Relaxed structures: P63mc CdSe(11-20) on R-3 SbI3(10-11)

2 cells of CdSe(11-20) on 2 of SbI3(10-11), with [1-100] along [1-210]; the film is strained by +2.7% and −0.9% in the plane and −0.7% along its normal. The learned potential PET-MAD placed the film on the substrate, for up to three pairs of terminations. DFT then relaxed up to 6 Å on each side of the interface, with the rest of the substrate held and the rest of the film rigid, and the same atoms of each slab alone.

The interface (44 Cd, 36 I, 12 Sb and 44 Se atoms), relaxed in r2SCAN+rVV10:
136
Lattice="7.4315 0 0 0 14.4773 0 0 0 56" pbc="T T F"
I 2.483 4.489 7.446
I 6.199 11.727 7.446
I 4.872 1.205 8.517
I 1.156 8.444 8.517
Sb 3.454 6.519 9.038
Sb 7.169 13.757 9.038
I 6.118 5.066 9.61
I 2.403 12.304 9.61
I 1.197 1.866 10.645
I 4.913 9.104 10.645
Sb 3.475 0.235 11.043
Sb 7.19 7.474 11.043
I 2.492 5.694 11.531
I 6.208 12.932 11.531
I 4.919 2.458 12.638
I 1.203 9.697 12.638
I 6.228 6.297 13.646
I 2.512 13.535 13.646
I 1.276 3.093 14.684
I 4.992 10.332 14.684
Sb 3.716 1.423 15.182
Sb 0 8.662 15.182
I 2.479 6.952 15.757
I 6.195 14.19 15.757
I 4.952 3.711 16.674
I 1.237 10.95 16.674
Sb 0 2.001 17.249
Sb 3.716 9.24 17.249
I 2.44 0.331 17.747
I 6.156 7.569 17.747
I 1.203 4.366 18.785
I 4.919 11.604 18.785
I 2.389 8.128 19.684
I 6.363 1.036 19.874
I 1.07 12.223 21.007
I 5.102 4.898 21.131
Sb 3.733 10.377 21.218
I 6.058 8.714 21.369
Sb 0.358 3.378 21.526
I 2.689 1.831 22.546
I 1.427 5.759 22.838
I 4.894 12.678 22.799
Sb 7.341 10.953 23.222
I 2.47 9.336 23.698
Sb 4.205 4.439 23.931
I 6.468 2.652 24.372
I 5.492 6.93 24.801
I 0.656 12.843 25.137
Se 1.298 8.261 26.818
Se 4.17 11.797 26.794
Se 3.769 4.521 26.903
Se 1.422 0.968 26.969
Cd 3.645 7.191 27.141
Cd 1.81 10.791 27.233
Cd 3.628 14.205 27.473
Cd 1.572 3.408 27.63
Cd 0.205 7.473 29.035
Cd 5.171 10.941 29.042
Se 5.201 1.004 29.133
Cd 5.09 3.658 29.059
Se 5.097 8.253 29.083
Se 0.259 11.824 29.138
Cd 0.238 14.474 29.101
Se 0.06 4.754 29.201
Se 3.869 4.641 31.217
Cd 3.899 7.321 31.25
Se 3.938 11.897 31.22
Cd 3.9 0.086 31.27
Se 1.424 1.041 31.253
Cd 1.385 3.707 31.277
Se 1.422 8.273 31.258
Cd 1.466 10.938 31.307
Cd 0.172 0.109 33.391
Se 5.125 1.054 33.391
Cd 5.12 3.728 33.395
Se 0.166 4.673 33.394
Cd 0.172 7.348 33.391
Se 5.125 8.293 33.391
Cd 5.12 10.967 33.395
Se 0.166 11.911 33.394
Cd 3.888 0.109 35.539
Se 1.409 1.054 35.54
Cd 1.405 3.728 35.543
Se 3.882 4.673 35.542
Cd 3.888 7.348 35.539
Se 1.409 8.293 35.54
Cd 1.405 10.967 35.543
Se 3.882 11.911 35.542
Cd 0.172 0.109 37.688
Se 5.125 1.054 37.688
Cd 5.12 3.728 37.691
Se 0.166 4.673 37.69
Cd 0.172 7.348 37.688
Se 5.125 8.293 37.688
Cd 5.12 10.967 37.691
Se 0.166 11.911 37.69
Cd 3.888 0.109 39.836
Se 1.409 1.054 39.836
Cd 1.405 3.728 39.84
Se 3.882 4.673 39.839
Cd 3.888 7.348 39.836
Se 1.409 8.293 39.836
Cd 1.405 10.967 39.84
Se 3.882 11.911 39.839
Cd 0.172 0.109 41.984
Se 5.125 1.054 41.984
Cd 5.12 3.728 41.988
Se 0.166 4.673 41.987
Cd 0.172 7.348 41.984
Se 5.125 8.293 41.984
Cd 5.12 10.967 41.988
Se 0.166 11.911 41.987
Cd 3.879 0.078 44.089
Se 1.396 1.022 44.149
Cd 1.418 3.695 44.09
Cd 3.879 7.316 44.089
Se 1.396 8.261 44.149
Cd 1.418 10.934 44.09
Se 3.896 4.644 44.15
Se 3.896 11.882 44.15
Cd 0.163 0.088 46.337
Se 5.096 1.009 46.259
Cd 5.131 3.709 46.342
Se 0.194 4.627 46.256
Cd 0.163 7.326 46.337
Se 5.096 8.248 46.259
Cd 5.131 10.948 46.342
Se 0.194 11.866 46.256
Cd 1.828 3.333 47.864
Cd 3.466 6.956 47.869
Cd 1.828 10.572 47.864
Cd 3.466 14.195 47.869
Se 1.294 0.915 48.555
Se 3.997 4.537 48.557
Se 1.294 8.153 48.555
Se 3.997 11.776 48.557

The strained slab of P63mc CdSe(11-20) alone (44 Cd and 44 Se atoms), relaxed in r2SCAN+rVV10:
88
Lattice="7.4315 0 0 0 14.4773 0 0 0 35.84" pbc="T T F"
Se 1.29 0.917 7.052
Se 3.996 4.539 7.053
Se 1.291 8.156 7.053
Se 3.996 11.779 7.053
Cd 1.825 3.335 7.745
Cd 3.464 6.959 7.74
Cd 1.826 10.573 7.744
Cd 3.464 14.199 7.74
Cd 0.162 0.087 9.27
Se 5.096 1.01 9.35
Cd 5.129 3.71 9.269
Cd 0.161 7.327 9.271
Se 5.095 8.249 9.35
Cd 5.129 10.95 9.269
Se 0.192 4.627 9.354
Se 0.192 11.866 9.353
Cd 3.878 0.079 11.518
Se 1.395 1.025 11.459
Cd 1.416 3.697 11.521
Se 3.895 4.644 11.462
Cd 3.878 7.316 11.519
Se 1.396 8.264 11.459
Cd 1.417 10.936 11.521
Se 3.896 11.884 11.462
Cd 0.172 0.11 13.622
Se 5.125 1.055 13.623
Cd 5.12 3.729 13.626
Se 0.166 4.673 13.625
Cd 0.172 7.349 13.622
Se 5.125 8.293 13.623
Cd 5.12 10.968 13.626
Se 0.166 11.912 13.625
Cd 3.887 0.11 15.77
Se 1.409 1.055 15.771
Cd 1.404 3.729 15.774
Se 3.882 4.673 15.773
Cd 3.887 7.349 15.77
Se 1.409 8.293 15.771
Cd 1.404 10.968 15.774
Se 3.882 11.912 15.773
Cd 0.172 0.11 17.919
Se 5.125 1.055 17.919
Cd 5.12 3.729 17.922
Se 0.166 4.673 17.921
Cd 0.172 7.349 17.919
Se 5.125 8.293 17.919
Cd 5.12 10.968 17.922
Se 0.166 11.912 17.921
Cd 3.887 0.11 20.067
Se 1.409 1.055 20.067
Cd 1.404 3.729 20.07
Se 3.882 4.673 20.07
Cd 3.887 7.349 20.067
Se 1.409 8.293 20.067
Cd 1.404 10.968 20.07
Se 3.882 11.912 20.07
Cd 0.172 0.11 22.215
Se 5.125 1.055 22.216
Cd 5.12 3.729 22.219
Se 0.166 4.673 22.218
Cd 0.172 7.349 22.215
Se 5.125 8.293 22.216
Cd 5.12 10.968 22.219
Se 0.166 11.912 22.218
Cd 3.878 0.078 24.319
Cd 1.417 3.696 24.32
Cd 3.878 7.317 24.319
Cd 1.417 10.934 24.32
Se 1.396 1.023 24.38
Se 3.896 4.644 24.381
Se 1.396 8.262 24.38
Se 3.896 11.883 24.381
Se 5.096 1.01 26.49
Se 0.194 4.628 26.487
Se 5.096 8.249 26.49
Se 0.194 11.866 26.487
Cd 0.162 0.088 26.568
Cd 5.131 3.71 26.573
Cd 0.162 7.327 26.568
Cd 5.131 10.949 26.573
Cd 1.828 3.334 28.095
Cd 3.465 6.957 28.1
Cd 1.828 10.572 28.095
Cd 3.465 14.196 28.1
Se 1.294 0.915 28.786
Se 3.997 4.538 28.788
Se 1.294 8.154 28.786
Se 3.997 11.777 28.788

The interface (44 Cd, 36 I, 12 Sb and 44 Se atoms), relaxed in r2SCAN+rVV10:
136
Lattice="7.4315 0 0 0 14.4773 0 0 0 56" pbc="T T F"
I 1.231 0.634 6.733
I 4.947 7.873 6.733
I 5.016 1.2 8.8
I 1.3 8.438 8.8
Sb 3.906 7 9.124
Sb 0.19 14.238 9.124
I 6.288 5.059 9.826
I 2.572 12.298 9.826
I 1.198 1.8 10.747
I 4.914 9.038 10.747
Sb 0.161 7.197 11.392
Sb 3.877 14.436 11.392
I 2.444 5.616 11.931
I 6.16 12.854 11.931
I 4.919 2.458 12.908
I 1.203 9.697 12.908
I 6.228 6.297 13.915
I 2.512 13.535 13.915
I 1.276 3.093 14.953
I 4.992 10.332 14.953
Sb 3.716 1.423 15.452
Sb 0 8.662 15.452
I 2.479 6.952 16.026
I 6.195 14.19 16.026
I 4.952 3.711 16.944
I 1.237 10.95 16.944
Sb 0 2.001 17.518
Sb 3.716 9.24 17.518
I 2.44 0.331 18.017
I 6.156 7.569 18.017
I 1.203 4.366 19.054
I 4.919 11.604 19.054
I 2.498 8.196 20.041
I 6.231 0.911 20.067
I 5.096 4.976 20.829
Sb 7.352 3.332 21.549
I 1.21 12.279 21.472
Sb 3.526 10.647 21.641
I 6.332 8.906 21.831
I 2.425 1.519 22.598
I 1.161 5.559 23.129
Sb 3.692 3.878 23.536
I 4.87 12.53 23.519
I 6.134 2.183 24.085
I 2.443 9.218 24.107
Sb 7.111 10.373 24.097
I 5.971 8.276 25.617
I 3.493 4.03 26.295
Se 7.069 11.699 27.416
Se 2.274 0.816 27.514
Se 7.009 4.567 27.565
Se 2.344 8.147 27.602
Cd 0.135 2.126 28.124
Cd 0.035 9.204 28.11
Cd 1.793 5.715 28.206
Cd 1.799 12.868 28.192
Cd 5.923 12.623 29.649
Cd 3.421 1.738 29.709
Se 5.934 0.831 29.753
Cd 5.875 5.353 29.787
Cd 3.454 8.973 29.805
Se 3.45 11.668 29.821
Se 3.385 4.428 29.913
Se 5.936 8.047 29.9
Se 2.224 0.82 31.924
Se 7.124 4.4 31.947
Se 7.143 11.721 31.877
Cd 7.154 1.724 31.955
Cd 2.142 5.395 32.037
Se 2.196 8.059 31.968
Cd 7.171 9.055 32.01
Cd 2.213 12.633 31.982
Se 5.923 0.797 34.098
Cd 3.445 1.742 34.099
Se 3.45 4.416 34.095
Cd 5.928 5.361 34.095
Se 5.923 8.036 34.098
Cd 3.445 8.98 34.099
Se 3.45 11.655 34.095
Cd 5.928 12.6 34.095
Se 2.207 0.797 36.246
Cd 7.161 1.742 36.247
Se 7.165 4.416 36.244
Cd 2.212 5.361 36.243
Se 2.207 8.036 36.246
Cd 7.161 8.98 36.247
Se 7.165 11.655 36.244
Cd 2.212 12.6 36.243
Se 5.923 0.797 38.394
Cd 3.445 1.742 38.395
Se 3.45 4.416 38.392
Cd 5.928 5.361 38.392
Se 5.923 8.036 38.394
Cd 3.445 8.98 38.395
Se 3.45 11.655 38.392
Cd 5.928 12.6 38.392
Se 2.207 0.797 40.543
Cd 7.161 1.742 40.543
Se 7.165 4.416 40.54
Cd 2.212 5.361 40.54
Se 2.207 8.036 40.543
Cd 7.161 8.98 40.543
Se 7.165 11.655 40.54
Cd 2.212 12.6 40.54
Se 5.923 0.797 42.691
Cd 3.445 1.742 42.692
Se 3.45 4.416 42.688
Cd 5.928 5.361 42.688
Se 5.923 8.036 42.691
Cd 3.445 8.98 42.692
Se 3.45 11.655 42.688
Cd 5.928 12.6 42.688
Cd 7.174 1.775 44.793
Cd 2.203 5.393 44.792
Cd 7.174 9.014 44.793
Cd 2.203 12.631 44.792
Se 2.22 0.827 44.854
Se 7.152 4.448 44.852
Se 2.22 8.065 44.854
Se 7.152 11.686 44.852
Se 5.95 0.843 46.96
Cd 3.456 1.761 47.046
Se 3.421 4.461 46.963
Cd 5.919 5.382 47.041
Se 5.95 8.082 46.96
Cd 3.456 8.999 47.046
Se 3.421 11.7 46.963
Cd 5.919 12.621 47.041
Cd 0.153 2.137 48.568
Cd 1.79 5.753 48.573
Cd 0.153 9.376 48.568
Cd 1.79 12.991 48.573
Se 2.322 0.933 49.261
Se 7.05 4.556 49.259
Se 2.322 8.171 49.261
Se 7.05 11.794 49.259
